Relaxed structures from a DFT study of AlMe3 adsorbed on bare GaN(10-10)

They can include metastable forms and reference structures, such as a clean host or a free molecule. Learned potentials proposed many of the starting structures, and made any amorphous part.

A slab (AlC3Ga48H9N48), relaxed in r2SCAN+rVV10 with the first 48 atoms held:
109
Lattice="10.8451 0 0 -4.9375 9.0948 0 0 0 30" pbc="T T F"
N 8.517 0.959 5
N 0.464 2.475 5
N 3.256 3.991 5
N 6.048 5.507 5
N -2.005 7.022 5
N 0.787 8.538 5
Ga 1.319 0.9 5.248
Ga 4.111 2.416 5.248
Ga 6.903 3.932 5.249
Ga -1.15 5.448 5.248
Ga 1.642 6.963 5.248
Ga 4.434 8.479 5.248
Ga 6.825 0.746 5.797
Ga -1.228 2.262 5.797
Ga 1.564 3.777 5.797
Ga 4.356 5.293 5.797
Ga -3.697 6.809 5.797
Ga -0.904 8.325 5.797
N 3.105 0.939 5.881
N 5.897 2.455 5.882
N -2.155 3.97 5.882
N 0.637 5.486 5.881
N 3.429 7.002 5.881
N -4.624 8.518 5.881
N 7.118 0.207 7.729
N -0.935 1.723 7.729
N 1.857 3.238 7.729
N 4.649 4.754 7.729
N -3.404 6.27 7.729
N -0.612 7.786 7.729
Ga -0.011 0.02 7.779
Ga 2.781 1.536 7.779
Ga 5.574 3.052 7.779
Ga -2.48 4.567 7.779
Ga 0.313 6.083 7.779
Ga 3.105 7.599 7.779
N 1.699 0.199 8.649
Ga 8.215 1.515 8.622
N 4.491 1.715 8.649
Ga 0.163 3.03 8.622
N 7.283 3.232 8.65
Ga 2.955 4.546 8.622
N -0.769 4.747 8.649
Ga 5.747 6.062 8.622
N 2.023 6.262 8.649
Ga -2.306 7.577 8.622
N 4.815 7.778 8.649
Ga 0.486 9.093 8.622
Ga 1.389 0.77 10.494
N 8.528 0.965 10.477
Ga 4.184 2.28 10.506
N 0.466 2.476 10.476
Ga 6.984 3.787 10.507
N 3.238 3.984 10.492
Ga -1.067 5.299 10.508
N 6.043 5.501 10.48
Ga 1.724 6.814 10.509
N -2.004 7.018 10.478
Ga 4.512 8.344 10.507
N 0.791 8.535 10.478
Ga 6.816 0.782 11.336
Ga 4.33 5.318 11.348
Ga 7.132 6.829 11.337
Ga -0.917 8.351 11.335
N 3.08 0.954 11.404
Ga -1.229 2.31 11.377
N 5.881 2.479 11.393
Ga 1.518 3.8 11.402
N -2.173 4.002 11.392
N 0.624 5.517 11.395
N 3.423 7.03 11.398
N -4.618 8.544 11.41
N 7.136 0.176 13.23
N -0.916 1.71 13.22
N 4.658 4.728 13.249
N 7.448 6.248 13.241
N -0.604 7.76 13.238
Ga 10.804 0.007 13.283
Ga 2.82 1.561 13.277
Ga 5.603 3.027 13.327
N 1.833 3.209 13.281
Ga -2.42 4.526 13.331
Ga 0.321 6.012 13.331
Ga 3.121 7.564 13.328
Ga 5.358 0.137 13.849
Ga 8.152 1.658 13.845
Ga 2.86 4.678 13.88
Ga 5.661 6.202 13.875
Ga -2.366 7.679 13.855
N 4.501 1.706 14.095
N 7.293 3.231 14.119
N -0.763 4.744 14.129
N 2.021 6.266 14.12
N 4.821 7.789 14.131
N 1.712 0.22 14.198
Ga 0.096 3.083 14.255
Al 1.59 0.624 16.039
C -0.067 2.397 16.16
H -1.083 2.793 16.288
H 3.136 2.687 16.401
H -0.248 1.349 16.475
H 5.813 7.859 16.679
C 2.944 1.734 16.9
H 0.538 2.901 16.913
H -3.379 7.294 16.875
H 3.912 1.228 16.953
C -4.038 8.164 17.017
H 2.633 1.948 17.929
H -4.079 8.33 18.097

A slab (AlC3Ga48H9N48), relaxed in r2SCAN+rVV10 with the first 48 atoms held:
109
Lattice="10.8451 0 0 -4.9375 9.0948 0 0 0 30" pbc="T T F"
N 8.517 0.959 5
N 0.464 2.475 5
N 3.256 3.991 5
N 6.048 5.507 5
N -2.005 7.022 5
N 0.787 8.538 5
Ga 1.319 0.9 5.248
Ga 4.111 2.416 5.248
Ga 6.903 3.932 5.249
Ga -1.15 5.448 5.248
Ga 1.642 6.963 5.248
Ga 4.434 8.479 5.248
Ga 6.825 0.746 5.797
Ga -1.228 2.262 5.797
Ga 1.564 3.777 5.797
Ga 4.356 5.293 5.797
Ga -3.697 6.809 5.797
Ga -0.904 8.325 5.797
N 3.105 0.939 5.881
N 5.897 2.455 5.882
N -2.155 3.97 5.882
N 0.637 5.486 5.881
N 3.429 7.002 5.881
N -4.624 8.518 5.881
N 7.118 0.207 7.729
N -0.935 1.723 7.729
N 1.857 3.238 7.729
N 4.649 4.754 7.729
N -3.404 6.27 7.729
N -0.612 7.786 7.729
Ga -0.011 0.02 7.779
Ga 2.781 1.536 7.779
Ga 5.574 3.052 7.779
Ga -2.48 4.567 7.779
Ga 0.313 6.083 7.779
Ga 3.105 7.599 7.779
N 1.699 0.199 8.649
Ga 8.215 1.515 8.622
N 4.491 1.715 8.649
Ga 0.163 3.03 8.622
N 7.283 3.232 8.65
Ga 2.955 4.546 8.622
N -0.769 4.747 8.649
Ga 5.747 6.062 8.622
N 2.023 6.262 8.649
Ga -2.306 7.577 8.622
N 4.815 7.778 8.649
Ga 0.486 9.093 8.622
Ga 1.391 0.767 10.493
N 8.521 0.956 10.477
Ga 4.192 2.273 10.506
N 0.463 2.478 10.472
Ga 6.98 3.79 10.51
N 3.257 3.985 10.477
Ga -1.072 5.304 10.508
N 6.046 5.506 10.49
Ga 1.719 6.821 10.509
N -2.003 7.02 10.48
Ga 4.51 8.333 10.505
N 0.789 8.539 10.49
Ga -1.249 2.304 11.348
Ga 1.541 3.818 11.348
Ga 6.818 0.781 11.361
N 3.085 0.952 11.392
N 5.886 2.478 11.398
N -2.174 4.005 11.401
Ga 4.331 5.318 11.36
N 0.618 5.52 11.401
Ga -3.706 6.835 11.354
N 3.415 7.025 11.397
Ga -0.921 8.346 11.355
N -4.625 8.542 11.391
N -0.921 1.704 13.208
N 1.865 3.217 13.209
N 7.152 0.18 13.258
Ga 2.816 1.538 13.271
Ga 5.604 3.012 13.332
Ga -2.45 4.531 13.343
N 4.653 4.71 13.258
Ga 0.326 6.039 13.343
N -3.376 6.261 13.265
Ga 3.121 7.552 13.331
N -0.62 7.758 13.266
Ga 5.876 9.087 13.27
Ga 5.365 0.125 13.873
Ga 8.165 1.652 13.934
Ga 0.099 3.148 13.923
Ga 2.867 4.664 13.933
Ga 5.673 6.179 13.873
Ga -2.383 7.719 13.947
N 1.669 0.253 14.149
N 4.497 1.691 14.09
N 7.288 3.23 14.131
N -0.761 4.731 14.139
N 2.021 6.258 14.131
N 4.831 7.76 14.089
H 9.582 0.379 15.84
H 3.164 2.766 15.858
Al 1.35 0.831 16.01
H -0.994 2.141 16.1
H 1.543 3.51 16.103
C 10.22 1.128 16.326
C 2.182 2.644 16.334
H -3.256 7.425 16.534
H -1.687 8.263 16.534
C -2.737 8.342 16.866
H 10.044 1.025 17.405
H 2.354 2.73 17.415
H -2.693 8.26 17.956

A slab (AlC3Ga48H9N48), relaxed in r2SCAN+rVV10 with the first 48 atoms held:
109
Lattice="10.8451 0 0 -4.9375 9.0948 0 0 0 30" pbc="T T F"
N 8.517 0.959 5
N 0.464 2.475 5
N 3.256 3.991 5
N 6.048 5.507 5
N -2.005 7.022 5
N 0.787 8.538 5
Ga 1.319 0.9 5.248
Ga 4.111 2.416 5.248
Ga 6.903 3.932 5.249
Ga -1.15 5.448 5.248
Ga 1.642 6.963 5.248
Ga 4.434 8.479 5.248
Ga 6.825 0.746 5.797
Ga -1.228 2.262 5.797
Ga 1.564 3.777 5.797
Ga 4.356 5.293 5.797
Ga -3.697 6.809 5.797
Ga -0.904 8.325 5.797
N 3.105 0.939 5.881
N 5.897 2.455 5.882
N -2.155 3.97 5.882
N 0.637 5.486 5.881
N 3.429 7.002 5.881
N -4.624 8.518 5.881
N 7.118 0.207 7.729
N -0.935 1.723 7.729
N 1.857 3.238 7.729
N 4.649 4.754 7.729
N -3.404 6.27 7.729
N -0.612 7.786 7.729
Ga -0.011 0.02 7.779
Ga 2.781 1.536 7.779
Ga 5.574 3.052 7.779
Ga -2.48 4.567 7.779
Ga 0.313 6.083 7.779
Ga 3.105 7.599 7.779
N 1.699 0.199 8.649
Ga 8.215 1.515 8.622
N 4.491 1.715 8.649
Ga 0.163 3.03 8.622
N 7.283 3.232 8.65
Ga 2.955 4.546 8.622
N -0.769 4.747 8.649
Ga 5.747 6.062 8.622
N 2.023 6.262 8.649
Ga -2.306 7.577 8.622
N 4.815 7.778 8.649
Ga 0.486 9.093 8.622
Ga 1.369 0.75 10.468
N 8.506 0.955 10.487
Ga 4.21 2.292 10.468
N 0.459 2.475 10.48
Ga 6.967 3.783 10.531
N 3.26 3.995 10.479
Ga -1.091 5.307 10.507
N 6.058 5.514 10.489
Ga 1.728 6.838 10.507
N -2.004 7.021 10.473
Ga 4.524 8.344 10.529
N 0.788 8.537 10.473
N 3.111 0.931 11.262
Ga 1.526 3.849 11.308
Ga 6.785 0.756 11.391
Ga 9.588 2.287 11.351
N 8.664 3.989 11.416
Ga 4.351 5.331 11.353
N 0.611 5.533 11.384
Ga -3.683 6.849 11.393
N 3.427 7.033 11.416
Ga -0.895 8.309 11.404
N 5.85 2.469 11.454
N -4.611 8.564 11.452
Ga 2.795 1.516 12.997
N 7.099 0.203 13.249
N 1.871 3.218 13.192
N -0.62 7.8 13.246
N -0.906 1.688 13.259
Ga 8.344 4.55 13.348
N 4.663 4.709 13.262
Ga 0.302 6.101 13.318
N -3.389 6.284 13.254
Ga 3.131 7.609 13.346
Ga 0.067 0.003 13.388
Ga 5.543 2.973 13.393
Ga 0.077 3.195 13.828
Ga 2.863 4.711 13.83
Ga 8.134 1.647 13.873
Ga 5.68 6.201 13.876
N -0.776 4.753 14.102
N 2.02 6.275 14.099
N 1.829 0.321 14.195
N 4.321 1.661 14.208
N 7.254 3.212 14.152
N 4.846 7.793 14.15
Ga -2.281 7.565 14.255
Ga 0.491 9.057 14.263
Al 2.985 1.14 15.426
C -2.205 7.105 16.174
C 0.871 8.646 16.16
H -1.668 6.163 16.296
H 0.773 7.578 16.349
H 1.913 8.92 16.356
H -3.231 6.984 16.534
H -1.725 7.842 16.824
H 5.198 0.098 16.883
C 2.645 1.74 17.229
H 2.069 2.672 17.21
H 2.058 1.013 17.792
H 3.566 1.943 17.778
